Relaxed crystal structures

YFe2GaC (Cmcm), relaxed in r2SCAN:
{"group": "Cmcm", "cell": {"a": 3.642, "b": 10.805, "c": 7.271}, "sites": [["Y", "4c", 0, 0.4621, 0.25], ["Fe", "8f", 0, 0.1653, 0.054], ["Ga", "4c", 0, 0.7371, 0.25], ["C", "4a", 0, 0, 0]]}

YFeCo (Imma), relaxed in r2SCAN:
{"group": "Imma", "cell": {"a": 5.254, "b": 5.228, "c": 7.041}, "sites": [["Y", "4e", 0, 0.25, 0.1207], ["Fe", "4b", 0, 0, 0.5], ["Co", "4d", 0.25, 0.25, 0.75]]}

YFe3CoB (P6/mmm), relaxed in r2SCAN:
{"group": "P6/mmm", "cell": {"a": 5.096, "c": 7.021}, "sites": [["Y", "1a", 0, 0, 0], ["Y", "1b", 0, 0, 0.5], ["Co", "2c", "1/3", "2/3", 0], ["B", "2d", "1/3", "2/3", 0.5], ["Fe", "6i", 0.5, 0, 0.2825]]}

YFe4Co (P-6m2), relaxed in r2SCAN:
{"group": "P-6m2", "cell": {"a": 5.076, "c": 3.946}, "sites": [["Y", "1a", 0, 0, 0], ["Co", "1c", "1/3", "2/3", 0], ["Fe", "1e", "2/3", "1/3", 0], ["Fe", "3k", 0.5, 0.5, 0.5]]}

Y2Fe3Ir (R-3m), relaxed in r2SCAN:
{"group": "R-3m", "cell": {"a": 5.213, "c": 13.101}, "sites": [["Y", "6c", 0, 0, 0.3748], ["Fe", "9d", 0.5, 0, 0.5], ["Ir", "3a", 0, 0, 0]]}

LuYFe3Co (R3m), relaxed in r2SCAN:
{"group": "R3m", "cell": {"a": 5.15, "c": 12.491}, "sites": [["Y", "3a", 0, 0, 0.375], ["Lu", "3a", 0, 0, 0.6259], ["Fe", "9b", 0.4995, 0.5005, 0.5006], ["Co", "3a", 0, 0, 0.0001]]}

YFe2Co (R-3m), relaxed in r2SCAN:
{"group": "R-3m", "cell": {"a": 5.155, "c": 24.219}, "sites": [["Y", "3a", 0, 0, 0], ["Y", "6c", 0, 0, 0.1421], ["Co", "3b", 0, 0, 0.5], ["Co", "6c", 0, 0, 0.3321], ["Fe", "18h", 0.499, 0.501, 0.0807]]}

YFe3Co2 (Cmmm), relaxed in r2SCAN:
{"group": "Cmmm", "cell": {"a": 5.012, "b": 8.745, "c": 3.945}, "sites": [["Y", "2a", 0, 0, 0], ["Fe", "2c", 0.5, 0, 0.5], ["Co", "4f", 0.25, 0.25, 0.5], ["Fe", "4i", 0, 0.3298, 0]]}

Y2Fe3Rh (R-3m), relaxed in r2SCAN:
{"group": "R-3m", "cell": {"a": 5.21, "c": 13.15}, "sites": [["Y", "6c", 0, 0, 0.3753], ["Fe", "9d", 0.5, 0, 0.5], ["Rh", "3a", 0, 0, 0]]}

YMgFe3Co (R3m), relaxed in r2SCAN:
{"group": "R3m", "cell": {"a": 5.067, "c": 12.326}, "sites": [["Y", "3a", 0, 0, 0.375], ["Mg", "3a", 0, 0, 0.6259], ["Fe", "9b", 0.4995, 0.5005, 0.5009], ["Co", "3a", 0, 0, 0.0025]]}

LuYFe3Co (P63mc), relaxed in r2SCAN:
{"group": "P6_3mc", "cell": {"a": 5.161, "c": 8.373}, "sites": [["Y", "2b", "1/3", "2/3", 0.063], ["Lu", "2b", "1/3", "2/3", 0.438], ["Co", "2a", 0, 0, -0.0009], ["Fe", "6c", 0.8362, 0.1638, 0.2509]]}

LuYFe3Co (R-3m), relaxed in r2SCAN:
{"group": "R-3m", "cell": {"a": 5.149, "c": 24.991}, "sites": [["Y", "6c", 0, 0, 0.1877], ["Lu", "6c", 0, 0, 0.3131], ["Co", "3a", 0, 0, 0], ["Co", "3b", 0, 0, 0.5], ["Fe", "18h", 0.4993, 0.5007, 0.2516]]}
